Relaxed structures from a DFT study of gaseous MoH2Cl; name: chlorodihydridomolybdenum

They can include metastable forms and fragments. An ion may have rearranged or come apart. Learned potentials proposed many of the starting structures.

The neutral form of MoH2Cl (1 Cl, 2 H and 1 Mo atoms, quartet), relaxed in ωB97X-D3(BJ):
4
pbc="F F F"
Mo -0.25 -0.113 0.378
H 0.307 -1.633 -0.114
H -1.47 0.35 -0.699
Cl 1.412 1.397 0.435

The cation of MoH2Cl (1 Cl, 2 H and 1 Mo atoms, charge +1, quintet), relaxed in ωB97X-D3(BJ):
4
pbc="F F F"
Mo -0.129 0.026 1.047
H -0.247 -1.038 -0.672
H -0.881 -0.587 -0.733
Cl 1.256 1.599 0.358

The anion of MoH2Cl (1 Cl, 2 H and 1 Mo atoms, charge -1, quintet), relaxed in ωB97X-D3(BJ):
4
pbc="F F F"
Mo 0.015 0.015 0.009
H -0.108 -1.743 -0.102
H -1.605 0.109 -0.686
Cl 1.698 1.619 0.78
